Relaxed structures: I41/a BaMoO4(001) on Pm-3m SrTiO3(100)

1 cell of BaMoO4(001) on 2 of SrTiO3(100), with [010] along [011]; the film is strained by −1.2% and −1.2% in the plane and +0.8% along its normal. The learned potential PET-MAD placed the film on the substrate, for up to three pairs of terminations. DFT then relaxed up to 6 Å on each side of the interface, with the rest of the substrate held and the rest of the film rigid, and the same atoms of each slab alone.

The interface (6 Ba, 6 Mo, 54 O, 10 Sr and 10 Ti atoms), relaxed in r2SCAN+rVV10:
86
Lattice="3.902 3.902 0 -3.902 3.902 0 0 0 50.4" pbc="T T F"
O 1.948 1.948 6.615
O 1.948 5.85 6.615
Sr -3.898 3.904 6.824
Sr 0.004 3.904 6.824
Ti -1.95 1.952 8.516
Ti 1.952 1.952 8.516
O -0.001 1.949 8.561
O -1.952 3.9 8.56
O 1.95 3.9 8.56
O -0.001 5.851 8.561
O 1.95 1.949 10.527
O 1.95 5.851 10.527
Sr -3.9 3.903 10.569
Sr 0.002 3.903 10.569
Ti -1.951 1.951 12.462
O 0 1.951 12.462
Ti 1.951 1.951 12.462
O -1.951 3.902 12.462
O 1.951 3.902 12.462
O 0 5.853 12.462
Sr 0 0 14.413
O -1.951 1.951 14.413
O 1.951 1.951 14.413
Sr 0 3.902 14.413
Ti -1.951 1.951 16.364
O 0 1.951 16.364
Ti 1.951 1.951 16.364
O -1.951 3.902 16.364
O 1.951 3.902 16.364
O 0 5.853 16.364
Sr 0 0 18.315
O -1.951 1.951 18.315
O 1.951 1.951 18.315
Sr 0 3.902 18.315
O 2.019 3.908 20.196
O 0.013 5.804 20.175
Ti 1.927 1.949 20.253
O 0.016 2.006 20.334
O -1.985 3.906 20.316
Ti 1.901 5.823 20.252
Sr -0.053 3.898 22.23
O 1.803 5.739 22.223
O -1.77 5.976 22.201
Sr -0.021 7.777 22.259
O 0.036 2.018 23.85
O -1.981 3.954 23.951
Ti 1.853 1.861 24.059
Ti 1.918 5.743 24.109
O 2.1 3.931 24.309
O 0.065 5.821 24.397
O -1.451 2.439 26.115
O 1.4 1.882 26.199
Ba -0.088 6.876 26.811
Mo 0.028 2.6 27.088
O 0.428 4.229 27.642
O -0.232 1.463 28.395
O -2.365 3.359 29.046
O -1.551 6.179 29.162
Mo -2.095 4.764 30.096
Ba 1.751 4.755 30.129
O 0.38 1.197 31.108
O -0.706 4.327 31.109
O 2.331 3.15 32.284
O 1.246 6.277 32.285
Ba -0.163 2.761 33.286
Mo -0.164 6.662 33.289
O 0.223 0.267 34.291
O -0.551 5.251 34.292
O -1.727 2.22 35.463
O 1.403 3.3 35.465
Ba -2.115 4.711 36.47
Mo 1.788 4.712 36.466
O 3.196 4.327 37.472
O 0.38 5.099 37.471
O 1.246 2.375 38.648
O -1.571 3.15 38.648
Mo -0.163 2.762 39.65
Ba -0.164 6.666 39.649
O -0.567 1.353 40.646
O 0.243 4.173 40.642
O 2.178 2.279 41.826
O -2.501 3.246 41.823
Mo -2.116 4.714 42.771
Ba 1.784 4.714 42.839
O 0.386 1.16 43.769
O -0.721 4.367 43.774

The strained slab of I41/a BaMoO4(001) alone (6 Ba, 6 Mo and 24 O atoms), relaxed in r2SCAN+rVV10:
36
Lattice="3.902 3.902 0 -3.902 3.902 0 0 0 32" pbc="T T F"
O 1.242 2.399 7.103
O -1.553 3.095 7.11
Ba -0.156 6.643 8.04
Mo -0.154 2.744 8.108
O -0.538 1.274 9.053
O 0.239 4.209 9.056
O -2.503 3.283 10.232
O -1.695 6.104 10.236
Mo -2.1 4.692 11.229
Ba 1.8 4.695 11.23
O 0.393 1.177 12.23
O -0.692 4.307 12.232
O 2.345 3.13 13.407
O 1.259 6.257 13.408
Ba -0.15 2.74 14.409
Mo -0.151 6.641 14.412
O 0.237 0.247 15.414
O -0.537 5.231 15.414
O -1.713 2.2 16.586
O 1.416 3.28 16.587
Ba -2.101 4.691 17.593
Mo 1.802 4.692 17.589
O 3.21 4.307 18.595
O 0.393 5.079 18.593
O 1.259 2.355 19.771
O -1.557 3.13 19.77
Mo -0.149 2.742 20.772
Ba -0.15 6.646 20.771
O -0.554 1.332 21.768
O 0.256 4.153 21.765
O 2.191 2.259 22.948
O -2.488 3.226 22.945
Mo -2.103 4.694 23.893
Ba 1.797 4.694 23.961
O 0.4 1.14 24.892
O -0.707 4.346 24.897

The interface (6 Ba, 6 Mo, 54 O, 10 Sr and 10 Ti atoms), relaxed in r2SCAN+rVV10:
86
Lattice="3.902 3.902 0 -3.902 3.902 0 0 0 50.4" pbc="T T F"
O 0.046 1.98 6.538
O -1.913 3.937 6.532
O 1.989 3.937 6.532
O 0.046 5.881 6.538
Ti 1.89 1.905 6.626
Ti 1.89 5.806 6.626
Sr -0.035 3.886 8.366
Sr 3.867 3.886 8.366
O -1.932 1.957 8.466
O -1.932 5.859 8.466
Ti 1.908 1.948 10.434
O 0.022 1.952 10.417
O -1.923 3.902 10.417
O 1.979 3.902 10.417
Ti 1.908 5.85 10.434
O 0.022 5.854 10.417
Sr 0 0 12.356
O -1.951 1.951 12.356
O 1.951 1.951 12.356
Sr 0 3.902 12.356
Ti -1.951 1.951 14.307
O 0 1.951 14.307
Ti 1.951 1.951 14.307
O -1.951 3.902 14.307
O 1.951 3.902 14.307
O 0 5.853 14.307
Sr 0 0 16.258
O -1.951 1.951 16.258
O 1.951 1.951 16.258
Sr 0 3.902 16.258
Ti -1.951 1.951 18.209
O 0 1.951 18.209
Ti 1.951 1.951 18.209
O -1.951 3.902 18.209
O 1.951 3.902 18.209
O 0 5.853 18.209
Sr -0.007 3.889 20.112
O -1.971 5.826 20.146
Sr 0.002 7.799 20.112
O -1.926 1.984 20.16
O 1.95 3.906 22.034
O 0.01 5.836 22.049
Ti 1.933 5.813 22.132
O -0.008 1.93 22.153
O -1.951 3.887 22.173
Ti -1.948 5.837 22.163
Sr -0.007 3.855 23.845
Sr -0.01 7.769 23.846
O 2.046 2.09 24.021
O 1.86 5.753 24.144
O 0.429 0.984 26.127
O -0.606 4.245 26.235
Ba 1.844 5.388 26.871
Mo -1.972 5.032 27.055
O 2.379 2.771 27.573
O -2.253 3.925 28.394
O -0.475 1.906 29.065
O 0.358 4.721 29.189
Mo -0.203 3.309 30.116
Ba -0.254 7.198 30.136
O 1.186 2.868 31.127
O -1.631 3.639 31.125
O -0.765 0.916 32.303
O 0.32 5.593 32.302
Ba -2.174 5.204 33.304
Mo 1.727 5.202 33.307
O -1.787 2.71 34.309
O 1.34 3.792 34.309
O 0.164 0.761 35.481
O -0.608 5.743 35.482
Ba -0.223 3.252 36.487
Mo -0.222 7.155 36.484
O -2.716 2.868 37.49
O 2.271 3.639 37.488
O 0.32 1.691 38.665
O -0.765 4.818 38.666
Mo -2.174 5.205 39.667
Ba 1.727 5.207 39.666
O 2.134 2.714 40.66
O -2.578 3.795 40.663
O -0.61 1.787 41.84
O 0.167 4.722 41.843
Mo -0.225 3.255 42.788
Ba -0.227 7.157 42.856
O 1.171 2.908 43.792
O -1.625 3.603 43.787
